Crystal record: SbIn2Bi3 (P-6m2)

This crystal was derived from SbGa2As3 (P-6m2; itself a randomly generated crystal) by replacing Ga by In, then replacing As by Bi.

VASP relaxed the cell in PBE, with PBE PAW potentials (In_d, Sb, Bi_d), a 450 eV cutoff, Gaussian smearing of 0.1 eV. A copy was also relaxed with the machine-learned potential PET-OMAD-S.

Computing times, on virtual CPUs of a shared server
Method | k-points | One run
PBE (VASP) | 10×10×3 | 2.9 min on 1 CPU
r2SCAN+D3(BJ) (VASP) | 10×10×3 | 4.6 min on 2 CPUs
PET-OMAD-S | n/a | 1.1 s on 1 CPU
One run is the wall time to compute the 6-atom cell from scratch, at fixed geometry with those k-points, plus any analysis of its bands, orbitals and charges, which differs between methods.

The density of states is a broadened average over interpolated bands, and can be 20% or more from the value at the Fermi level itself.

The crystal is hexagonal (P-6m2). Its primitive cell in POSCAR format:
SbIn2Bi3
1.0
4.3156 0 0
-2.1578 3.7375 0
0 0 12.0534
In Bi Sb
2 3 1
Direct
0.6667 0.3333 0.1593
0.6667 0.3333 0.8407
0 0 0
0.3333 0.6667 0.6677
0.3333 0.6667 0.3323
0.6667 0.3333 0.5

At 0 K, PET-OMAD-S finds a vibration that is very soft or unstable. In PBE it is unstable against its elements.

Method | Formation energy (eV/atom) | Volume per atom (Å³) | Bulk modulus (GPa) | Density of states at E_F (states/eV per atom)
PBE | 0.106 | 32.40 | n/a | 0.61
PET-OMAD-S | 0.102 | 30.65 | 43 | n/a

It has no band gap in PBE, and the states at the Fermi level are mainly Bi p. With 13×13×4 k-points in place of 10×10×3, PBE gives a density of states at E_F of 0.55 states/eV per atom.